Relaxed structures from a DFT study of the aqueous equilibrium [La(OH)(H2O)7]²⁺ ⇌ [La(OH)2(H2O)6]⁺ + H⁺

They can include metastable forms and fragments. Learned potentials proposed many of the starting structures.

A dissolved species with 12 outer waters (41 H, 1 La and 21 O atoms, charge +2, singlet), relaxed in B3LYP-D4 in a continuum of water:
63
pbc="F F F"
La 0.394 0.281 -0.337
O 0.494 1.799 -2.52
O -1.349 -0.566 1.521
O -0.303 -3.258 -1.039
O -1.512 2.12 -0.054
O -1.615 -0.936 -1.645
O 1.152 1.659 1.732
O 1.277 -1.8 0.704
O 1.276 -1.3 -2.442
H 1.421 2.109 -2.68
H -2.457 -0.848 -1.145
H -1.083 -1.427 1.923
H 0.896 -2.176 -2.247
H 0.254 -2.81 -0.351
H -2.419 1.976 0.304
H 0.556 2.352 2.091
H 2.124 -2.133 0.374
H -2.209 -0.738 1.072
H -0.826 -3.921 -0.535
H -1.614 2.72 -0.833
H 0.221 1.238 -3.279
H 1.387 1.029 2.445
H -1.303 -1.864 -1.489
H 0.771 -0.984 -3.224
O 3.005 0.696 -0.502
H 3.454 -0.004 -1.038
H 3.499 0.734 0.357
O -2.391 1.155 3.4
H -1.907 0.536 2.8
H -1.757 1.864 3.588
O -1.629 -4.886 0.809
H -1.24 -4.269 1.475
H -2.586 -4.74 0.859
O -1.408 3.731 -2.252
H -2.096 3.613 -2.925
H -0.684 3.109 -2.509
O -0.57 3.765 1.978
H -1.003 3.267 1.245
H -1.277 3.946 2.616
O 4.288 0.696 1.909
H 3.613 0.17 2.403
H 5.084 0.143 1.897
O -3.929 1.755 1.229
H -3.505 1.658 2.119
H -4.596 2.454 1.306
O -3.73 -0.69 0.093
H -4.449 -1.316 0.262
H -4.018 0.181 0.458
O 2.116 -0.59 2.948
H 2.001 -1.158 3.723
H 1.792 -1.111 2.154
O -0.364 -2.999 2.348
H -0.008 -3.111 3.241
H 0.394 -2.667 1.773
O 3.062 2.656 -2.43
H 3.185 2.016 -1.688
H 3.698 2.381 -3.108
O 3.985 -1.18 -2.233
H 4.327 -2.006 -1.859
H 3.035 -1.358 -2.435
O -0.623 -0.162 -4.079
H -1.065 -0.348 -4.92
H -1.231 -0.45 -3.358

A dissolved species with 12 outer waters (41 H, 1 La and 21 O atoms, charge +2, singlet), relaxed in B3LYP-D4 in a continuum of water:
63
pbc="F F F"
La -0.379 -0.162 0.023
O -0.22 1.336 -2.228
O -2.531 -1.02 1.378
O -0.356 -3.754 -0.566
O -2.566 1.451 -0.13
O -1.795 -1.669 -1.67
O -0.338 1.343 2.16
O 0.236 -2.084 1.395
O 1.278 -1.73 -1.467
H 0.729 1.451 -2.487
H -2.745 -1.51 -1.461
H -2.403 -1.857 1.881
H 0.833 -2.603 -1.42
H -0.096 -3.251 0.268
H -2.844 1.66 0.794
H -0.178 2.275 1.867
H 1.128 -2.102 1.778
H -3.309 -1.138 0.805
H -0.3 -4.698 -0.363
H -2.297 2.31 -0.522
H -0.628 0.833 -2.97
H 0.425 1.119 2.748
H -1.556 -2.575 -1.375
H 1.417 -1.523 -2.423
O 2.085 0.798 -0.014
H 2.75 0.085 0.115
H 2.342 1.541 0.592
O 2.663 2.806 1.726
H 2.472 2.225 2.495
H 1.831 3.303 1.575
O 1.945 0.802 3.558
H 2.34 -0.062 3.278
H 1.987 0.817 4.526
O -3 1.981 2.559
H -2.072 1.673 2.664
H -3.541 1.284 2.959
O 2.913 -1.586 2.652
H 3.283 -1.603 1.739
H 3.517 -2.113 3.195
O 0.107 3.867 1.195
H -0.285 4.598 1.695
H -0.342 3.87 0.313
O 1.614 -0.944 -4.055
H 1.962 -1.556 -4.72
H 0.653 -0.832 -4.254
O -1.092 -0.538 -4.043
H -1.429 -1.08 -3.287
H -1.778 -0.556 -4.727
O -1.209 3.609 -1.196
H -0.808 2.882 -1.739
H -1.449 4.319 -1.809
O 3.548 -1.533 -0.001
H 4.368 -1.623 -0.509
H 2.802 -1.76 -0.613
O 2.467 1.401 -2.719
H 2.387 0.552 -3.201
H 2.502 1.16 -1.766
O -4.186 -0.63 -0.89
H -3.781 0.261 -0.772
H -5.035 -0.498 -1.336
O -1.645 -3.214 2.765
H -1.573 -2.999 3.706
H -0.822 -2.81 2.324
